Relaxed structures: TiAl(101) on Sr2TiO4(001) (K2NiF4 structure)

The metal film is strained to fit the substrate, and the learned potential PET-MAD placed it. DFT then relaxed the substrate's upper half and the film's two nearest planes, with the rest of the film rigid.

The substrate's slab alone (40 O, 20 Sr and 10 Ti atoms), relaxed in r2SCAN+rVV10:
70
Lattice="3.875 3.875 0 -7.7499 11.6249 0 0 0 31.3811" pbc="T T F"
O 0.001 0.003 5.5
O 0.001 3.878 5.5
O -3.874 7.753 5.5
O 0.001 7.753 5.5
O -3.874 11.628 5.5
Sr 1.934 1.934 5.659
Sr -1.941 5.809 5.659
Sr 1.934 5.809 5.659
Sr -5.816 9.684 5.659
Sr -1.941 9.684 5.659
Ti -0.001 3.873 7.447
Ti 3.874 3.873 7.447
Ti -3.876 7.748 7.447
Ti -0.001 7.748 7.447
Ti -3.876 11.623 7.447
O -0.004 1.936 7.457
O -1.939 3.872 7.456
O 1.936 3.872 7.456
O -0.004 5.811 7.457
O -1.939 7.747 7.456
O -3.879 9.686 7.457
O -0.004 9.686 7.457
O -5.814 11.622 7.456
O -1.939 11.622 7.456
O -3.879 13.561 7.457
Sr 1.938 1.937 9.307
Sr -1.937 5.812 9.307
Sr 1.938 5.812 9.307
Sr -5.812 9.687 9.307
Sr -1.937 9.687 9.307
O 0 0 9.466
O 0 3.875 9.466
O -3.875 7.75 9.466
O 0 7.75 9.466
O -3.875 11.625 9.466
O 1.937 1.938 11.768
O -1.938 5.813 11.768
O 1.937 5.813 11.768
O -5.813 9.688 11.768
O -1.938 9.688 11.768
Sr 0 0 11.917
Sr 0 3.875 11.917
Sr -3.875 7.75 11.917
Sr 0 7.75 11.917
Sr -3.875 11.625 11.917
O 0 1.938 13.768
Ti 1.938 1.937 13.778
O -1.938 3.876 13.767
O 1.937 3.875 13.768
O -3.875 5.813 13.768
Ti -1.937 5.812 13.778
O 0 5.813 13.768
Ti 1.938 5.812 13.778
O -1.938 7.75 13.767
Ti -5.812 9.687 13.778
O -3.875 9.688 13.768
Ti -1.937 9.687 13.778
O -5.813 11.625 13.768
O -1.938 11.625 13.768
O -3.875 13.562 13.768
Sr 0 -0.001 15.554
Sr 0 3.874 15.554
Sr -3.875 7.749 15.554
Sr 0 7.749 15.554
Sr -3.875 11.624 15.554
O 1.937 1.939 15.723
O -1.938 5.814 15.723
O 1.937 5.814 15.723
O -5.813 9.689 15.723
O -1.938 9.689 15.723

The strained film alone (24 Al and 24 Ti atoms), relaxed in r2SCAN+rVV10:
48
Lattice="3.875 3.875 0 -7.7499 11.6249 0 0 0 31.3811" pbc="T T F"
Al 1.017 3.033 17.746
Al -1.566 3.679 17.746
Al -0.275 8.199 17.746
Al -2.858 8.845 17.746
Al -5.441 9.491 17.746
Al -4.15 14.012 17.746
Ti 2.943 4.962 17.978
Ti 0.359 5.608 17.978
Ti -2.224 6.254 17.978
Ti -0.932 10.775 17.978
Ti -3.515 11.421 17.978
Ti -6.099 12.067 17.978
Ti -0.448 2.628 20.249
Ti 0.844 7.149 20.249
Ti -1.739 7.794 20.249
Ti -4.323 8.44 20.249
Ti -3.031 12.961 20.249
Ti -5.614 13.607 20.249
Al 1.484 4.557 20.263
Al -1.099 5.203 20.263
Al -3.683 5.849 20.263
Al -2.391 10.37 20.263
Al -4.974 11.016 20.263
Al -7.558 11.661 20.263
Al 0.665 1.546 22.605
Ti 2.603 3.484 22.605
Ti 0.019 4.13 22.605
Ti -2.564 4.776 22.605
Al 1.957 6.067 22.605
Al -0.627 6.713 22.605
Al -3.21 7.359 22.605
Ti -1.272 9.296 22.605
Ti -3.856 9.942 22.605
Ti -6.439 10.588 22.605
Al -1.918 11.88 22.605
Al -4.501 12.525 22.605
Al 1.083 3.009 24.913
Al -1.5 3.655 24.913
Ti 3.021 4.947 24.913
Ti 0.437 5.593 24.913
Ti -2.146 6.239 24.913
Al -0.208 8.176 24.913
Al -2.792 8.822 24.913
Al -5.375 9.468 24.913
Ti -0.854 10.759 24.913
Ti -3.438 11.405 24.913
Ti -6.021 12.051 24.913
Al -4.083 13.989 24.913
